Relaxed surfaces of TaLa6N8 (Fm-3m)

Miller indices refer to the conventional cell with roughly a = 10.3 Å. A slab's termination, or an adsorbate's site, needn't be the most stable one. Unless it was free, the lattice is the bulk crystal's, which may come from another functional.

A (100) slab (12 La, 16 N and 2 Ta atoms, net moment 1.5 μB), relaxed in r2SCAN with the first 15 atoms held:
30
Lattice="7.2652 0 0 0 7.2652 0 0 0 23.7646" pbc="T T F"
La 3.633 0 10.807
N 2.112 2.112 10.807
N 5.153 2.112 10.807
La 0 3.633 10.807
Ta 3.633 3.633 10.807
N 2.112 5.153 10.807
N 5.153 5.153 10.807
N 3.633 3.633 12.957
N 3.633 0 13.376
La 1.816 1.816 13.376
La 5.449 1.816 13.376
N 0 3.633 13.376
La 1.816 5.449 13.376
La 5.449 5.449 13.376
N 0 0 13.795
N 0 0 8.178
La 1.804 1.804 8.347
La 5.461 1.804 8.347
La 1.804 5.461 8.347
La 5.461 5.461 8.347
N 3.633 0 8.418
N 0 3.633 8.418
N 3.633 3.633 8.585
Ta 0 0 15.681
N 1.482 1.482 15.846
N 5.783 1.482 15.846
N 1.482 5.783 15.846
N 5.783 5.783 15.846
La 3.633 0 16.087
La 0 3.633 16.087

A (311) slab (24 La, 32 N and 4 Ta atoms, net moment 3.8 μB), relaxed in r2SCAN with the first 22 atoms held:
60
Lattice="7.2652 0 0 -3.6326 12.0481 0 0 0 28.0317" pbc="T T F"
La 0 3.286 11.819
La -1.816 9.31 11.819
La 1.816 9.31 11.819
N 3.633 11.131 12.214
N 0 10.953 12.593
N -1.52 5.197 12.719
N 1.52 5.197 12.719
La 1.816 0.548 13.368
La 5.449 0.548 13.368
Ta 0 6.572 13.368
La 3.633 6.572 13.368
N -1.52 7.947 14.016
N 1.52 7.947 14.016
N 0 2.191 14.142
N 3.633 2.012 14.521
La 1.816 3.833 14.917
La 5.449 3.833 14.917
La 0 9.857 14.917
N 0 5.655 15.312
N 3.633 5.476 15.691
N -1.52 11.768 15.817
N 1.52 11.768 15.817
La 3.572 10.207 8.212
N 3.497 1.4 8.35
N -0.053 0.634 8.439
La 1.56 2.391 8.575
La 5.282 2.649 8.803
N 3.904 4.552 9.456
N 0.13 4.339 9.664
N -2.148 10.598 9.747
N 2.07 10.583 9.781
N 3.665 7.905 9.9
La -0.046 11.812 9.939
La 2.017 5.671 10.23
La -1.579 5.955 10.224
Ta 7.214 0.127 10.52
N 1.441 1.379 10.966
N 5.729 1.38 11.005
N 3.657 7.54 11.104
N -0.03 7.571 11.501
La 1.789 7.181 16.222
La -0.087 0.965 16.349
Ta 3.648 1.101 16.284
La -1.737 7.125 16.325
N 5.163 2.372 17.23
N 2.155 2.457 17.213
N 3.557 8.69 17.608
N -0.069 8.76 17.575
La -1.83 10.468 17.872
La 3.721 4.459 18.007
La 1.736 10.271 18.437
N 2.105 6.212 18.548
N 3.534 0.102 18.759
N -0.005 0.286 18.761
N 5.047 6.403 18.963
Ta 3.389 7.527 19.131
La 5.343 1.51 19.329
La 1.838 1.62 19.295
La 0.149 7.178 19.547
N 2.009 8.565 20.083
